Relaxed surfaces of UO3 (Pm-3m)

Miller indices refer to the conventional cell with roughly a = 4.2 Å. A slab's termination, or an adsorbate's site, needn't be the most stable one. Unless it was free, the lattice is the bulk crystal's, which may come from another functional.

A (100) slab (24 O and 8 U atoms), relaxed in r2SCAN with the first 14 atoms held:
32
Lattice="5.8553 0 0 0 5.8553 0 0 0 31.9813" pbc="T T F"
U 0 0 13.92
O 1.464 1.464 13.92
O 4.391 1.464 13.92
U 2.928 2.928 13.92
O 1.464 4.391 13.92
O 4.391 4.391 13.92
O 0 0 15.991
O 2.928 2.928 15.991
U 0 0 18.061
O 1.464 1.464 18.061
O 4.391 1.464 18.061
U 2.928 2.928 18.061
O 1.464 4.391 18.061
O 4.391 4.391 18.061
O 0 0 7.964
O 1.547 1.547 9.716
O 4.309 1.547 9.716
O 1.547 4.309 9.716
O 4.309 4.309 9.716
U 0 0 9.752
U 2.928 2.928 9.783
O 0 0 11.711
O 2.928 2.928 11.952
O 0 0 20.029
O 2.928 2.928 20.271
U 0 0 22.199
U 2.928 2.928 22.23
O 1.381 1.381 22.265
O 4.474 1.381 22.265
O 1.381 4.474 22.265
O 4.474 4.474 22.265
O 2.928 2.928 24.017

A (100) slab (12 O and 4 U atoms), relaxed in r2SCAN with the first 8 atoms held:
16
Lattice="4.1403 0 0 0 4.1403 0 0 0 29.9111" pbc="T T F"
U 0 0 11.85
O 2.07 0 11.85
O 0 2.07 11.85
O 0 0 13.92
U 0 0 15.991
O 2.07 0 15.991
O 0 2.07 15.991
O 0 0 18.061
O 2.07 0 7.377
O 0 2.07 7.377
U 0 0 7.689
O 0 0 9.698
O 2.07 0 20.066
O 0 2.07 20.066
U 0 0 20.166
O 0 0 21.98

A (210) slab (42 O and 14 U atoms), relaxed in r2SCAN with the first 18 atoms held:
56
Lattice="8.2806 0 0 0 9.258 0 0 0 28.3813" pbc="T T F"
O 0 0 12.339
O 4.14 0 12.339
O 0 2.777 13.265
O 4.14 2.777 13.265
U 0 7.406 13.265
O 2.07 7.406 13.265
U 4.14 7.406 13.265
O 6.21 7.406 13.265
O 0 5.555 14.191
O 4.14 5.555 14.191
U 0 3.703 15.116
O 2.07 3.703 15.116
U 4.14 3.703 15.116
O 6.21 3.703 15.116
O 0 8.332 15.116
O 4.14 8.332 15.116
O 0 1.852 16.042
O 4.14 1.852 16.042
O 2.16 0.366 7.015
O 8.244 4.839 7.911
O 3.636 7.281 8.735
O 0.726 7.563 8.659
U 2.09 8.955 8.704
O 6.033 5.819 9.365
O 3.537 0.805 9.51
U 8.247 5.583 9.522
U 4.077 5.561 9.555
O 2.138 5.218 9.7
O 0.469 0.943 9.754
O 4.362 3.743 10.305
O 8.081 3.62 10.534
O 6.063 1.683 11.238
O 8.262 6.449 11.254
U 0.009 1.869 11.409
U 4.129 1.852 11.376
O 4.107 6.494 11.498
O 2.207 2.053 11.569
O 6.347 9.056 16.812
O 8.247 4.616 16.884
U 8.27 -0.001 17.005
U 4.15 9.241 16.972
O 1.923 0.169 17.144
O 4.122 4.66 17.127
O 3.941 7.49 17.847
O 0.222 7.367 18.076
O 4.609 0.909 18.627
O 6.278 5.891 18.682
U 8.218 5.548 18.826
O 7.677 1.047 18.871
U 4.107 5.526 18.859
O 1.892 5.291 19.016
O 7.776 3.829 19.646
U 6.23 2.154 19.677
O 4.867 3.547 19.722
O 4.104 6.27 20.47
O 6.3 1.486 21.366
